Relaxed structures: Ge/Si0.71875Ge0.28125 on Si0.03Ge0.97(001)

Each layer is strained to the substrate's lattice, and an alloy is one quasirandom cell.

Bulk Si0.71875Ge0.28125, strained in its (001) plane (9 Ge and 23 Si atoms), relaxed in r2SCAN+rVV10:
32
Lattice="7.9818 0 0 0 7.9818 0 0 0 10.7406" pbc="T T T"
Ge 3.982 0.004 0.682
Si 0.015 4.012 0.701
Si 3.975 3.988 0.68
Si 0.007 7.96 0.705
Si 6.008 0.02 2.019
Si 1.997 3.994 2.019
Si 5.984 3.97 1.986
Si 1.973 7.978 2.052
Si 1.991 2.011 3.346
Si 5.991 2.003 3.343
Si 1.995 5.97 3.353
Ge 5.987 5.978 3.351
Si 0.004 2.026 4.669
Si 3.987 2.022 4.661
Si 0.029 5.957 4.69
Si 3.962 5.96 4.683
Ge 0.039 0.004 6.017
Ge 3.952 0 6.009
Si 4.005 3.992 6.009
Si 7.969 3.988 6.016
Si 5.986 3.995 7.33
Si 2.001 0 7.427
Ge 1.997 3.991 7.379
Ge 5.982 7.977 7.378
Si 2.017 1.982 8.732
Ge 5.963 2.033 8.73
Ge 5.99 5.947 8.754
Si 1.993 6 8.754
Ge 0.031 1.999 10.101
Si 3.96 2.024 10.078
Si 0.026 5.982 10.107
Si 3.965 5.958 10.085

A superlattice of the two layers (59 Ge and 37 Si atoms), relaxed in r2SCAN:
96
Lattice="7.9818 0 0 0 7.9818 0 0 0 33.0778" pbc="T T T"
Ge 0.002 0.005 0.668
Ge 3.989 0.008 0.67
Ge 0.003 3.985 0.678
Ge 3.987 3.983 0.669
Ge 1.995 0.008 2.097
Ge 5.987 0.001 2.092
Ge 1.997 3.982 2.101
Ge 5.984 3.989 2.094
Ge 1.995 1.994 3.523
Ge 5.986 1.995 3.513
Ge 1.996 5.987 3.508
Ge 5.985 5.987 3.51
Ge 3.993 1.995 4.935
Ge 7.979 1.995 4.935
Ge 0 5.986 4.928
Ge 3.991 5.987 4.929
Ge -0.001 3.992 6.351
Ge 3.991 3.992 6.35
Ge -0.001 7.98 6.351
Ge 3.992 7.981 6.351
Ge 1.996 0 7.769
Ge 1.996 3.991 7.77
Ge 5.986 3.992 7.771
Ge 5.986 7.981 7.77
Ge 1.996 1.995 9.189
Ge 5.985 1.995 9.189
Ge 1.996 5.987 9.189
Ge 5.985 5.987 9.189
Ge 0 1.994 10.607
Ge 3.991 1.996 10.611
Ge -0.001 5.988 10.605
Ge 3.991 5.986 10.609
Ge 3.992 3.992 12.031
Ge 7.981 3.992 12.019
Ge -0.001 7.981 12.028
Ge 3.991 7.981 12.03
Ge 5.987 -0.001 13.45
Ge 1.988 3.994 13.441
Ge 5.993 3.992 13.445
Ge 1.995 7.979 13.448
Ge 1.99 1.999 14.854
Ge 5.992 1.997 14.864
Ge 1.99 5.983 14.868
Ge 5.992 5.985 14.867
Ge 0.005 1.993 16.291
Ge 3.985 2.021 16.267
Ge 3.992 5.961 16.279
Ge 7.981 5.989 16.304
Si 0.005 0.006 17.671
Ge 3.986 0.006 17.671
Si 0.001 3.985 17.655
Si 3.99 3.985 17.656
Si 1.968 0.002 19.019
Si 6.013 0.028 18.994
Si 1.993 3.988 18.968
Si 5.989 3.964 18.963
Si 1.991 2.014 20.313
Si 5.992 2.003 20.323
Si 1.989 5.967 20.309
Ge 5.994 5.98 20.318
Si 0.007 2.027 21.641
Si 3.985 2.022 21.631
Si 3.96 5.959 21.64
Si 0.032 5.956 21.66
Ge 0.042 0.004 22.989
Si 4.004 3.994 22.974
Si 7.97 3.989 22.987
Ge 3.95 7.979 22.976
Ge 1.997 3.992 24.349
Si 5.985 3.997 24.298
Ge 5.981 7.976 24.349
Si 2.002 7.981 24.4
Si 2.019 1.983 25.704
Ge 5.962 2.036 25.701
Ge 5.989 5.945 25.726
Si 1.994 5.999 25.728
Ge 0.032 2.002 27.074
Si 3.959 2.027 27.053
Si 0.027 5.98 27.081
Si 3.964 5.956 27.06
Ge 3.984 0.003 28.392
Si 0.018 4.013 28.423
Si 3.971 3.989 28.4
Si 0.006 7.959 28.414
Si 6.008 0.02 29.726
Si 5.983 3.971 29.701
Si 1.998 3.995 29.752
Si 1.973 7.978 29.757
Si 5.991 2 31.049
Si 1.99 1.996 31.064
Si 1.996 5.986 31.077
Ge 5.985 5.981 31.063
Si 3.993 1.994 32.368
Si 7.98 2 32.378
Si 0.023 5.981 32.404
Si 3.967 5.988 32.404
